Relaxed structures from a DFT study of F on O's site in amorphous Ga2O3

They can include metastable forms and reference structures, such as a clean host or a free molecule. Learned potentials proposed many of the starting structures, and made any amorphous part.

A periodic cell (1 F, 72 Ga and 107 O atoms, charge +1), relaxed in r2SCAN:
180
Lattice="12.7443 0 0 0 12.7443 0 0 0 12.7443" pbc="T T T"
O 3.423 11.114 0.209
Ga 7.902 12.069 0.237
O 4.206 3.773 0.504
O 0.915 12.379 0.51
O 8.921 10.507 0.634
Ga 1.671 10.68 0.623
O 10.841 3.954 0.684
O 9.827 7.722 0.654
O 6.225 11.316 0.7
Ga 8.06 7.078 0.76
Ga 11.796 12.37 0.849
O 1.586 5.245 0.868
O 7.793 5.309 0.937
O 5.22 6.305 0.879
O 0.93 2.584 0.983
Ga 8.733 3.689 1.082
Ga 5.947 4.497 1.051
Ga 6.003 9.52 1.094
Ga 2.054 1.135 1.239
O 12.698 7.501 1.302
O 6.923 2.935 1.398
O 8.359 0.516 1.563
Ga 11.982 2.831 1.582
Ga 2.726 3.968 1.645
O 11.539 10.697 1.632
Ga 4.517 11.809 1.623
O 11.197 1.113 1.718
O 7.109 8.293 1.84
Ga 10.988 7.329 1.993
O 3.102 7.658 2.003
Ga 1.516 6.663 2.137
O 5.291 0.554 2.329
O 1.503 9.88 2.268
Ga 9.712 10.411 2.342
Ga 6.933 1.418 2.406
O 4.714 10.118 2.417
O 2.913 2.397 2.507
O 2.792 12.624 2.572
O 9.334 3.111 2.702
Ga 4.555 6.476 2.666
Ga 3.159 9.252 2.929
Ga 9.613 1.164 3.016
O 5.609 4.918 2.95
O 2.966 5.315 3.012
O 10.726 8.857 3.102
Ga 12.555 10.095 3.136
O 12.101 3.74 3.216
O 10.454 6.154 3.188
Ga 4.125 1.45 3.459
O 8.146 10.123 3.533
Ga 10.357 4.393 3.552
O 10.035 11.924 3.579
O 0.133 11.828 3.702
Ga 7.023 8.61 3.796
O 0.882 6.593 3.911
O 5.334 7.736 3.85
O 7.899 1.105 3.961
Ga 1.75 12.673 4.224
O 5.64 2.232 4.268
O 8.284 7.323 4.295
O 10.782 1.666 4.424
Ga 5.617 4.04 4.54
Ga 11.641 0.085 4.658
Ga 12.704 2.787 4.674
Ga 9.957 8.059 4.67
O 3.051 9.099 4.703
Ga 2.211 5.426 4.797
O 12.734 9.356 4.879
Ga 8.975 11.149 4.933
O 3.12 1.238 5.005
O 0.512 1.095 5.072
O 1.647 3.65 5.055
O 9.366 4.531 5.137
Ga 6.793 0.967 5.421
Ga 0.069 7.313 5.41
O 2.565 11.556 5.423
Ga 8.121 5.883 5.507
O 3.335 6.681 5.637
Ga 4.542 8.188 5.552
O 9.952 9.703 5.565
O 6.373 9.35 5.708
O 4.185 4.206 5.766
O 6.599 4.967 5.768
O 5.382 12.406 5.79
O 11.023 7.072 5.851
Ga 1.904 9.9 6.022
O 7.885 12.096 6.034
O 11.904 3.68 6.089
Ga 2.981 2.827 6.153
O 10.956 12.001 6.217
Ga 3.672 0.01 6.441
Ga 11.63 10.178 6.368
O 1.044 5.849 6.476
Ga 6.446 11.041 6.537
Ga 10.136 3.619 6.557
O 5.595 7.216 6.836
O 0.995 8.245 6.799
O 6.937 2.059 6.902
O 8.461 7.098 6.885
Ga 5.064 5.417 7.038
O 0.531 10.794 7.131
Ga 0.478 4.285 7.231
O 3.359 9.111 7.179
O 3.974 1.686 7.326
O 9.758 1.998 7.256
Ga 2.497 7.122 7.283
Ga 7.075 8.278 7.326
Ga 10.704 0.409 7.649
O 2.025 3.367 7.716
Ga 10.159 6.855 7.701
O 9.671 4.918 7.814
O 11.217 9.006 7.808
O 8.149 9.931 7.895
O 2.834 11.957 8.01
Ga 8.126 1.479 8.236
Ga 5.448 2.306 8.208
O 3.562 5.887 8.177
O 5.622 10.761 8.178
O 12.428 0.756 8.286
O 5.644 4.17 8.395
Ga 0.02 8.057 8.398
Ga 3.825 10.407 8.431
Ga 0.943 12.067 8.394
O 11.852 6.475 8.548
O 9.245 0.099 8.781
O 12.322 3.82 8.775
Ga 9.797 9.691 8.943
O 6.365 0.896 9.037
O 1.762 7.442 9.171
O 6.621 8.309 9.215
O 9.537 7.744 9.296
Ga 8.888 4.413 9.395
O 10.965 11.189 9.44
Ga 2.581 3.105 9.459
Ga 7.058 10.125 9.487
O 8.09 2.776 9.607
Ga 12.483 2.154 9.654
F 0.404 9.413 9.667
O 7.574 5.602 9.854
O 4.229 2.591 10.041
Ga 11.861 5.255 9.969
Ga 3.123 6.141 9.953
O 1.507 1.72 10.056
Ga 5.954 4.749 10.142
Ga 7.924 7.37 10.116
O 3.494 9.64 10.09
O 0.987 11.807 10.296
Ga 5.63 0.049 10.438
O 2.22 4.628 10.524
O 8.739 10.076 10.492
O 3.885 12.207 10.513
Ga 9.988 12.73 10.542
O 10.942 1.727 10.582
O 10.196 4.786 10.606
Ga 2.064 8.653 10.625
O 4.88 6.138 10.671
Ga 12.126 10.807 10.838
O 6.141 11.038 10.803
Ga 2.305 0.299 10.992
O 12.509 3.772 11.253
O 12.718 6.453 11.309
O 8.342 0.237 11.418
Ga 7.494 2.139 11.366
Ga 4.443 10.518 11.455
O 6.216 3.68 11.6
O 2.773 7.215 11.569
O 11.233 9.2 11.567
Ga 10.663 3.291 11.689
O 5.934 1.164 11.889
Ga 4.561 2.491 11.927
Ga 0.991 4.949 11.928
O 7.884 7.936 11.862
O 11.169 12.033 11.896
Ga 9.38 9.219 12.064
O 1.07 9.43 12.069
O 8.919 2.845 12.224
Ga 4.521 7.169 12.198
Ga 12.454 8.023 12.277
O 3.075 1.264 12.418
O 5.047 8.93 12.369

A periodic cell (1 F, 72 Ga and 107 O atoms, charge +1), relaxed in HSE06:
180
Lattice="12.7443 0 0 0 12.7443 0 0 0 12.7443" pbc="T T T"
O 3.427 11.115 0.21
Ga 7.907 12.065 0.233
O 4.271 3.778 0.504
O 0.905 12.337 0.515
O 8.924 10.502 0.641
Ga 1.679 10.663 0.627
O 10.803 3.906 0.682
O 9.832 7.726 0.671
O 6.23 11.308 0.702
Ga 8.076 7.074 0.757
O 0.793 2.463 0.891
O 1.616 5.212 0.894
O 7.798 5.306 0.925
O 5.207 6.311 0.89
Ga 11.792 12.349 0.857
Ga 8.734 3.669 1.057
Ga 5.977 4.521 1.09
Ga 5.999 9.518 1.103
Ga 2.011 1.152 1.209
O 12.698 7.479 1.313
O 6.919 2.945 1.392
O 8.315 0.515 1.559
Ga 11.917 2.76 1.587
Ga 4.528 11.814 1.601
O 11.136 1.053 1.744
Ga 2.854 4.043 1.67
O 11.533 10.68 1.653
O 7.102 8.279 1.831
Ga 10.987 7.318 2.009
O 3.093 7.672 2.032
Ga 1.517 6.664 2.147
O 5.237 0.588 2.29
O 1.508 9.894 2.286
Ga 6.889 1.421 2.381
O 4.703 10.131 2.408
Ga 9.711 10.395 2.35
O 2.849 2.443 2.467
O 2.758 12.683 2.582
O 9.303 3.096 2.689
Ga 4.571 6.509 2.677
Ga 9.554 1.143 3.025
O 5.619 4.94 2.965
O 3.01 5.35 3.038
Ga 3.158 9.266 2.95
O 10.719 8.838 3.117
Ga 12.556 10.101 3.15
O 12.072 3.695 3.204
O 10.447 6.111 3.159
Ga 4.053 1.467 3.424
Ga 10.336 4.361 3.536
O 8.142 10.09 3.539
O 9.994 11.902 3.578
O 0.101 11.824 3.73
Ga 7.04 8.584 3.788
O 7.826 1.092 3.94
O 0.896 6.594 3.922
O 5.344 7.755 3.857
O 5.577 2.241 4.248
Ga 1.715 12.685 4.214
O 8.3 7.315 4.311
O 10.685 1.649 4.439
Ga 5.622 4.041 4.545
Ga 11.604 0.114 4.639
Ga 0.022 2.846 4.664
Ga 9.957 8.077 4.696
O 3.086 9.142 4.726
Ga 2.23 5.462 4.82
O 12.728 9.348 4.883
Ga 8.953 11.132 4.931
O 0.477 1.13 5.002
O 3.093 1.266 5.004
O 1.683 3.686 5.049
O 9.379 4.522 5.136
Ga 6.748 0.956 5.408
Ga 0.08 7.329 5.416
O 2.529 11.586 5.425
Ga 8.138 5.871 5.516
Ga 4.562 8.206 5.568
O 9.955 9.716 5.576
O 3.334 6.721 5.652
O 6.365 9.344 5.732
O 4.193 4.237 5.77
O 6.615 4.959 5.765
O 5.356 12.396 5.787
O 11.035 7.082 5.853
Ga 1.923 9.918 6.046
O 7.856 12.078 6.016
O 11.936 3.673 6.094
Ga 3.004 2.849 6.157
O 10.98 12.01 6.215
Ga 3.652 0.026 6.426
Ga 11.641 10.191 6.368
Ga 10.162 3.611 6.54
O 1.054 5.862 6.486
Ga 6.422 11.038 6.538
O 5.609 7.21 6.837
O 1.006 8.254 6.805
O 6.922 2.027 6.896
O 8.474 7.092 6.885
Ga 5.075 5.422 7.047
O 0.541 10.789 7.145
Ga 0.492 4.301 7.244
O 3.362 9.13 7.2
O 3.985 1.693 7.31
O 9.768 2.006 7.252
Ga 2.511 7.148 7.303
Ga 7.089 8.274 7.329
Ga 10.709 0.419 7.634
O 2.039 3.379 7.716
Ga 10.176 6.845 7.701
O 9.699 4.914 7.799
O 11.229 9.022 7.809
O 8.152 9.922 7.905
O 2.834 11.965 8.004
Ga 8.135 1.482 8.215
Ga 5.447 2.3 8.218
O 3.575 5.909 8.187
O 5.625 10.768 8.188
O 12.428 0.752 8.286
O 5.64 4.165 8.391
Ga 0.024 8.068 8.399
Ga 3.829 10.429 8.447
Ga 0.945 12.069 8.399
O 11.863 6.486 8.567
O 9.258 0.113 8.769
O 12.348 3.828 8.784
Ga 9.796 9.686 8.939
O 6.377 0.918 9.063
O 1.768 7.449 9.178
O 6.638 8.3 9.214
O 9.552 7.742 9.283
Ga 8.908 4.413 9.374
Ga 2.576 3.105 9.464
Ga 7.062 10.114 9.49
O 10.946 11.186 9.456
Ga 12.483 2.152 9.646
O 8.113 2.779 9.575
F 0.396 9.401 9.694
O 7.595 5.605 9.827
O 1.502 1.721 10.046
O 4.215 2.571 10.032
Ga 11.877 5.259 9.986
Ga 3.136 6.131 9.962
Ga 5.982 4.754 10.123
Ga 7.948 7.369 10.108
O 3.49 9.652 10.099
O 0.984 11.809 10.296
Ga 5.628 0.042 10.435
O 2.232 4.623 10.54
O 8.738 10.046 10.495
O 3.884 12.205 10.513
Ga 9.993 12.733 10.535
O 10.951 1.727 10.576
O 10.206 4.782 10.591
Ga 2.078 8.643 10.631
O 4.898 6.124 10.672
Ga 12.116 10.816 10.839
O 6.136 11.034 10.795
Ga 2.31 0.308 10.984
Ga 7.493 2.128 11.322
O 12.502 3.792 11.254
O 12.739 6.445 11.337
O 8.351 0.223 11.411
O 6.224 3.645 11.537
Ga 4.447 10.515 11.459
O 2.807 7.21 11.559
O 11.251 9.206 11.596
Ga 10.658 3.286 11.675
O 5.941 1.152 11.882
Ga 4.586 2.49 11.912
O 7.914 7.914 11.857
O 11.172 12.039 11.898
Ga 0.999 4.925 11.953
Ga 9.392 9.217 12.072
O 1.103 9.392 12.09
O 8.905 2.84 12.191
Ga 4.551 7.167 12.185
Ga 12.469 8.019 12.29
O 3.07 1.277 12.408
O 5.057 8.929 12.372

A periodic cell (1 F, 72 Ga and 107 O atoms, charge -1), relaxed in r2SCAN:
180
Lattice="12.7443 0 0 0 12.7443 0 0 0 12.7443" pbc="T T T"
O 3.512 11.202 0.243
Ga 7.991 12.047 0.287
O 4.188 3.888 0.408
O 6.3 11.267 0.613
O 10.886 3.942 0.694
O 9.756 7.679 0.747
O 8.991 10.479 0.68
Ga 1.74 10.945 0.746
O 1.589 5.172 0.783
O 5.359 6.349 0.824
O 0.946 12.618 0.758
Ga 7.998 7.029 0.864
Ga 5.977 4.446 0.963
O 7.838 5.251 0.959
Ga 6.019 9.479 1.013
Ga 11.84 12.477 1.014
Ga 8.796 3.653 1.097
O 12.7 7.442 1.143
Ga 2.233 1.179 1.347
O 6.97 2.875 1.369
O 1.115 2.677 1.489
O 8.456 0.49 1.601
Ga 4.641 11.759 1.649
Ga 12.064 2.945 1.683
Ga 2.736 3.91 1.673
O 11.581 10.782 1.729
O 11.251 1.24 1.835
O 3.081 7.611 1.922
O 7.125 8.336 1.872
Ga 1.48 6.617 2.017
Ga 11.064 7.357 1.954
O 1.556 9.921 2.267
O 5.494 0.389 2.439
O 3.41 2.341 2.356
O 4.761 10.032 2.376
Ga 9.765 10.444 2.406
Ga 7.029 1.421 2.457
Ga 4.541 6.423 2.571
O 2.923 12.587 2.651
O 9.35 3.167 2.766
O 5.587 4.865 2.851
Ga 3.176 9.187 2.88
O 2.941 5.29 2.981
Ga 9.712 1.213 3.091
O 10.761 8.873 3.088
O 10.44 6.252 3.214
Ga 12.633 10.14 3.164
O 12.059 3.834 3.332
Ga 4.29 1.282 3.548
Ga 10.331 4.492 3.601
O 8.214 10.151 3.563
O 10.115 11.955 3.655
O 5.289 7.633 3.77
Ga 6.943 8.692 3.799
O 0.233 11.861 3.778
O 0.868 6.615 3.851
O 8.042 1.132 3.993
O 5.788 2.239 4.208
O 8.23 7.395 4.339
Ga 1.846 12.687 4.356
O 10.877 1.687 4.52
Ga 5.609 4.033 4.461
Ga 9.947 8.069 4.606
Ga 12.667 2.775 4.746
O 2.982 9.041 4.659
Ga 11.715 0.071 4.757
Ga 2.16 5.423 4.76
O 12.73 9.356 4.869
O 3.157 1.227 4.994
O 1.644 3.624 4.976
Ga 9.008 11.184 4.985
O 0.554 1.099 5.206
O 9.357 4.61 5.2
Ga 6.869 0.941 5.392
Ga 0.045 7.307 5.379
Ga 4.516 8.19 5.439
O 6.086 9.434 5.38
Ga 8.068 5.95 5.52
O 2.652 11.517 5.517
O 5.408 12.503 5.481
O 9.933 9.678 5.617
O 4.207 4.116 5.719
O 6.531 5.051 5.678
O 3.355 6.616 5.652
O 10.984 7.125 5.86
Ga 1.837 9.886 5.989
Ga 2.969 2.759 6.09
O 7.852 12.07 6.051
O 11.902 3.664 6.204
O 10.876 12.018 6.259
O 1.011 5.84 6.41
Ga 6.305 11.005 6.414
Ga 11.545 10.163 6.453
Ga 10.116 3.655 6.605
Ga 3.852 12.582 6.631
O 5.525 7.264 6.822
O 0.937 8.237 6.772
O 7.022 2.054 6.862
Ga 4.977 5.42 6.963
O 8.395 7.091 6.972
O 0.425 10.85 7.045
O 3.238 9.065 7.208
O 3.995 1.639 7.335
O 9.708 2.039 7.306
Ga 0.497 4.316 7.286
Ga 2.51 7.161 7.294
Ga 6.952 8.171 7.478
O 2.088 3.433 7.625
Ga 10.679 0.487 7.657
Ga 10.142 6.928 7.701
O 7.379 9.977 7.715
O 4.942 11.279 7.675
O 9.707 4.924 7.904
Ga 5.526 2.325 8.038
O 11.198 8.996 7.971
O 2.587 12.013 8.112
O 3.552 5.868 8.184
O 12.379 0.844 8.26
Ga 8.111 1.381 8.269
O 5.716 4.177 8.273
Ga 0.106 8.091 8.439
Ga 0.787 12.113 8.382
O 11.849 6.514 8.481
Ga 3.517 10.421 8.475
O 9.268 0.008 8.781
O 6.337 0.868 8.941
O 12.481 3.846 8.925
O 1.739 7.39 9.141
Ga 2.681 3.233 9.358
Ga 8.864 4.3 9.426
O 9.548 7.619 9.405
O 6.672 8.196 9.369
F 0.586 9.663 9.432
O 8.042 2.682 9.645
Ga 10.357 9.437 9.625
Ga 7.212 9.992 9.572
O 11.127 11.197 9.726
O 1.681 1.796 9.848
Ga 12.577 2.112 9.782
Ga 11.725 5.283 9.828
O 7.551 5.463 9.927
Ga 3.075 6.187 9.976
O 4.35 2.884 10.054
Ga 5.853 4.593 10.11
O 3.279 9.641 10.149
Ga 7.944 7.199 10.232
O 0.9 12.179 10.305
Ga 5.648 0.018 10.357
O 10.895 1.642 10.477
O 2.162 4.64 10.484
O 8.798 10.019 10.519
O 3.896 12.236 10.512
O 10.236 4.554 10.597
O 4.879 6.058 10.623
O 6.034 10.956 10.551
Ga 10.034 12.668 10.577
Ga 1.783 8.641 10.835
Ga 2.367 0.428 10.885
Ga 12.387 11.057 11.119
O 8.345 0.154 11.417
Ga 7.512 2.106 11.435
O 12.445 5.939 11.379
O 11.091 8.968 11.401
Ga 4.356 10.502 11.402
O 12.666 3.121 11.536
O 2.86 7.245 11.567
Ga 10.745 3.12 11.73
O 6.293 3.68 11.676
O 5.911 1.152 11.809
Ga 4.561 2.527 11.932
Ga 0.92 4.634 11.9
Ga 12.594 7.764 11.94
O 7.848 7.881 11.937
Ga 4.594 7.145 12.128
O 0.961 10.142 12.065
O 11.185 12.124 12.089
Ga 9.371 9.1 12.214
O 8.992 2.719 12.286
O 5.069 8.939 12.287
O 3.027 1.385 12.369

A periodic cell (1 F, 72 Ga and 107 O atoms, charge -1), relaxed in HSE06:
180
Lattice="12.7443 0 0 0 12.7443 0 0 0 12.7443" pbc="T T T"
O 3.517 11.199 0.243
Ga 7.997 12.041 0.293
O 4.199 3.862 0.422
O 6.306 11.264 0.625
O 10.881 3.918 0.693
O 9.001 10.476 0.682
Ga 1.745 10.947 0.745
O 1.598 5.18 0.773
O 5.331 6.338 0.825
O 9.737 7.686 0.777
O 0.948 12.613 0.777
Ga 7.994 7.024 0.871
Ga 5.968 4.444 0.984
O 7.824 5.248 0.97
Ga 6.005 9.482 1.019
Ga 11.846 12.469 1.032
Ga 8.782 3.647 1.094
O 12.686 7.425 1.146
Ga 2.227 1.185 1.338
O 1.105 2.682 1.448
O 6.966 2.879 1.378
O 8.448 0.49 1.603
Ga 12.058 2.928 1.683
Ga 2.731 3.914 1.663
O 11.582 10.78 1.749
Ga 4.638 11.762 1.651
O 11.252 1.227 1.849
O 3.064 7.611 1.943
O 7.106 8.329 1.868
Ga 1.469 6.614 2.018
Ga 11.055 7.35 1.965
O 1.559 9.929 2.268
O 5.477 0.407 2.424
O 3.368 2.348 2.372
O 4.747 10.036 2.369
Ga 9.771 10.429 2.409
Ga 7.023 1.416 2.451
Ga 4.523 6.419 2.569
O 2.922 12.598 2.651
O 9.35 3.161 2.756
O 5.567 4.864 2.859
Ga 3.17 9.19 2.886
O 2.923 5.289 2.978
Ga 9.704 1.211 3.096
O 10.762 8.862 3.098
O 10.441 6.228 3.204
Ga 12.644 10.149 3.175
O 12.057 3.812 3.33
Ga 4.28 1.297 3.541
Ga 10.331 4.478 3.595
O 8.228 10.123 3.564
O 10.105 11.949 3.656
O 5.286 7.624 3.761
Ga 6.946 8.675 3.796
O 0.233 11.865 3.785
O 0.857 6.617 3.853
O 8.026 1.131 3.987
O 5.777 2.241 4.209
O 8.239 7.392 4.345
Ga 1.848 12.694 4.353
O 10.866 1.681 4.521
Ga 5.614 4.034 4.467
Ga 9.942 8.091 4.621
Ga 12.671 2.78 4.749
O 2.995 9.06 4.665
Ga 11.712 0.075 4.751
Ga 2.147 5.436 4.76
O 12.731 9.363 4.873
O 3.156 1.237 4.993
O 1.642 3.64 5.005
Ga 9.003 11.173 4.976
O 0.551 1.106 5.18
O 9.368 4.602 5.198
Ga 6.862 0.93 5.387
Ga 0.042 7.315 5.383
Ga 4.519 8.18 5.422
O 6.079 9.428 5.361
Ga 8.081 5.941 5.516
O 2.642 11.53 5.522
O 5.407 12.495 5.473
O 3.337 6.628 5.645
O 9.942 9.693 5.627
O 4.218 4.126 5.726
O 6.545 5.045 5.678
O 10.982 7.141 5.862
Ga 1.843 9.892 5.997
O 7.84 12.048 6.033
Ga 2.985 2.766 6.093
O 11.909 3.655 6.208
O 10.899 12.028 6.264
O 1.003 5.848 6.414
Ga 6.295 10.99 6.401
Ga 11.552 10.172 6.465
Ga 10.125 3.656 6.604
Ga 3.857 12.583 6.622
O 5.524 7.258 6.809
O 0.934 8.241 6.769
O 7.023 2.027 6.865
Ga 4.983 5.416 6.97
O 8.395 7.085 6.965
O 0.433 10.851 7.055
O 3.224 9.076 7.216
O 4.012 1.638 7.32
O 9.713 2.044 7.305
Ga 0.518 4.308 7.27
Ga 2.512 7.174 7.292
Ga 6.95 8.153 7.482
O 2.106 3.435 7.632
Ga 10.686 0.497 7.653
Ga 10.141 6.924 7.701
O 7.35 9.96 7.712
O 4.936 11.277 7.66
O 9.709 4.924 7.897
Ga 5.533 2.316 8.041
O 11.204 9.013 7.983
O 2.595 12.026 8.108
O 3.562 5.888 8.179
O 12.381 0.844 8.269
Ga 8.121 1.381 8.271
O 5.711 4.168 8.28
Ga 0.107 8.096 8.434
Ga 0.801 12.127 8.373
O 11.84 6.53 8.491
Ga 3.513 10.431 8.473
O 9.286 0.021 8.784
O 12.495 3.856 8.911
O 6.348 0.877 8.959
O 1.74 7.393 9.132
Ga 2.679 3.24 9.369
Ga 8.871 4.303 9.42
O 9.541 7.62 9.387
O 6.678 8.18 9.367
F 0.583 9.658 9.435
O 8.055 2.685 9.638
Ga 10.363 9.427 9.643
Ga 7.207 9.976 9.569
Ga 12.577 2.129 9.781
Ga 11.738 5.283 9.821
O 11.119 11.19 9.767
O 1.677 1.808 9.858
O 7.559 5.46 9.923
Ga 3.08 6.196 9.968
O 4.34 2.873 10.057
Ga 5.862 4.596 10.111
O 3.271 9.657 10.149
Ga 7.955 7.194 10.229
O 0.921 12.187 10.292
Ga 5.656 0.012 10.359
O 10.907 1.644 10.488
O 2.169 4.653 10.482
O 8.788 9.991 10.516
O 6.031 10.949 10.541
O 3.906 12.24 10.516
O 10.247 4.552 10.58
O 4.881 6.052 10.622
Ga 10.044 12.674 10.587
Ga 1.778 8.641 10.832
Ga 2.385 0.439 10.872
Ga 12.409 11.098 11.123
O 8.361 0.148 11.428
Ga 7.513 2.111 11.42
O 12.447 5.945 11.372
O 11.062 8.918 11.405
Ga 4.356 10.499 11.399
O 12.659 3.15 11.516
O 2.878 7.258 11.547
Ga 10.742 3.128 11.724
O 6.29 3.671 11.664
O 5.923 1.151 11.802
Ga 4.572 2.522 11.927
Ga 0.922 4.648 11.894
Ga 12.586 7.767 11.94
O 7.859 7.855 11.937
Ga 4.601 7.144 12.119
O 0.952 10.16 12.068
O 11.208 12.144 12.101
Ga 9.362 9.085 12.22
O 8.982 2.734 12.275
O 5.074 8.938 12.287
O 3.036 1.376 12.368

A periodic cell (72 Ga and 108 O atoms), relaxed in r2SCAN:
180
Lattice="12.7443 0 0 0 12.7443 0 0 0 12.7443" pbc="T T T"
O 3.41 11.116 0.176
Ga 7.905 12.099 0.244
O 4.146 3.795 0.451
O 6.205 11.296 0.547
O 0.937 12.445 0.619
O 10.876 3.969 0.68
O 9.761 7.754 0.738
O 8.923 10.54 0.666
Ga 1.668 10.736 0.675
O 1.568 5.249 0.814
O 5.209 6.329 0.796
Ga 8.01 7.075 0.846
O 7.775 5.308 0.933
Ga 11.819 12.384 0.885
Ga 5.911 4.48 0.954
Ga 5.967 9.51 1.007
O 1.026 2.633 1.139
Ga 8.712 3.694 1.087
O 12.651 7.497 1.232
Ga 2.137 1.12 1.304
O 6.921 2.932 1.366
O 8.372 0.532 1.559
Ga 12.02 2.879 1.601
Ga 2.656 3.896 1.631
Ga 4.52 11.797 1.596
O 11.222 1.158 1.703
O 11.545 10.713 1.683
O 7.076 8.348 1.843
O 3.051 7.642 1.918
Ga 10.988 7.351 2.018
Ga 1.47 6.648 2.088
O 5.366 0.501 2.292
O 1.506 9.88 2.286
O 4.712 10.086 2.349
Ga 6.954 1.458 2.436
Ga 9.724 10.431 2.38
O 3.089 2.347 2.492
Ga 4.493 6.436 2.576
O 2.868 12.569 2.612
O 9.345 3.128 2.697
O 5.552 4.898 2.85
Ga 3.162 9.211 2.892
Ga 9.664 1.183 2.999
O 2.888 5.293 2.97
O 10.363 6.155 3.145
O 10.718 8.865 3.135
O 12.095 3.779 3.241
Ga 12.587 10.143 3.17
Ga 4.219 1.33 3.507
O 8.178 10.152 3.538
Ga 10.344 4.414 3.564
O 10.079 11.949 3.603
O 5.249 7.673 3.744
O 0.199 11.884 3.702
Ga 6.916 8.687 3.779
O 7.995 1.13 3.947
O 0.826 6.615 3.871
O 5.741 2.261 4.149
O 8.213 7.401 4.319
Ga 1.813 12.68 4.332
O 10.854 1.679 4.406
Ga 5.595 4.053 4.452
Ga 11.682 0.08 4.688
Ga 12.664 2.761 4.69
Ga 9.883 8.136 4.679
O 2.953 9.053 4.656
Ga 2.158 5.414 4.761
O 12.698 9.412 4.901
Ga 8.965 11.21 4.94
O 3.144 1.206 5.01
O 1.625 3.624 5.037
O 9.334 4.57 5.146
O 0.526 1.092 5.175
Ga 6.856 0.972 5.37
Ga 0.017 7.296 5.401
Ga 4.498 8.218 5.436
O 6.078 9.448 5.363
O 5.413 12.512 5.388
Ga 8.092 5.94 5.5
O 2.604 11.516 5.501
O 3.343 6.638 5.598
O 9.89 9.741 5.628
O 4.198 4.13 5.716
O 6.541 5.047 5.677
O 10.959 7.109 5.824
Ga 1.809 9.882 5.992
O 7.858 12.113 6.039
Ga 2.977 2.76 6.116
O 11.876 3.701 6.09
O 10.929 12.036 6.231
O 1.023 5.835 6.413
Ga 11.541 10.184 6.448
Ga 6.316 11.035 6.359
Ga 3.854 12.632 6.539
Ga 10.113 3.674 6.576
O 7.019 2.086 6.841
O 5.527 7.275 6.796
O 0.926 8.224 6.77
Ga 5.017 5.419 6.95
O 8.413 7.125 6.933
Ga 0.495 4.271 7.201
Ga 2.504 7.138 7.237
O 3.247 9.094 7.173
O 0.431 10.774 7.165
O 4.04 1.657 7.302
O 9.752 2.037 7.254
Ga 6.959 8.193 7.434
Ga 10.705 0.473 7.638
O 4.981 11.37 7.621
O 2.038 3.338 7.674
Ga 10.159 6.929 7.701
O 7.388 10.004 7.668
O 9.649 4.957 7.836
O 11.125 8.947 7.871
Ga 5.534 2.349 8.06
O 3.567 5.831 8.104
O 2.608 12.086 8.073
Ga 8.153 1.452 8.236
O 12.385 0.815 8.327
O 5.707 4.194 8.322
Ga 0.06 8.093 8.438
Ga 3.567 10.499 8.371
Ga 0.815 12.095 8.415
O 11.857 6.496 8.504
O 9.306 0.092 8.802
O 12.346 3.839 8.766
O 6.396 0.938 8.962
O 1.829 7.371 9.068
O 6.664 8.239 9.33
Ga 2.616 3.152 9.418
Ga 8.872 4.408 9.406
O 9.539 7.655 9.398
Ga 10.295 9.456 9.506
Ga 7.205 10.035 9.515
O 8.113 2.755 9.613
O 11.102 11.181 9.56
Ga 12.512 2.203 9.715
O 0.367 9.29 9.793
Ga 11.842 5.276 9.912
O 7.531 5.536 9.928
Ga 3.093 6.171 9.876
O 3.435 9.689 10.036
O 1.55 1.791 10.06
O 4.274 2.745 10.052
Ga 5.86 4.686 10.126
Ga 7.931 7.269 10.225
Ga 5.643 0.065 10.323
O 1.028 11.905 10.338
O 2.183 4.672 10.459
Ga 1.964 8.706 10.517
O 8.79 10.052 10.479
O 6.075 11.011 10.526
O 3.911 12.257 10.504
O 10.984 1.697 10.64
O 10.209 4.765 10.596
O 4.815 6.122 10.637
Ga 10.089 12.676 10.572
Ga 12.373 10.772 10.912
Ga 2.339 0.355 10.959
O 12.525 3.73 11.252
O 12.682 6.441 11.264
O 8.401 0.206 11.411
Ga 7.521 2.134 11.363
O 11.051 9.065 11.439
Ga 4.418 10.545 11.379
O 2.698 7.311 11.516
O 6.222 3.701 11.641
Ga 10.681 3.284 11.703
O 5.956 1.159 11.8
Ga 4.559 2.486 11.925
Ga 0.985 4.968 11.875
O 7.838 7.942 11.929
O 11.252 11.947 11.948
Ga 4.444 7.193 12.144
O 0.886 9.596 12.148
O 8.932 2.854 12.232
Ga 12.415 8.031 12.195
Ga 9.306 9.19 12.19
O 5.034 8.945 12.267
O 3.087 1.271 12.424
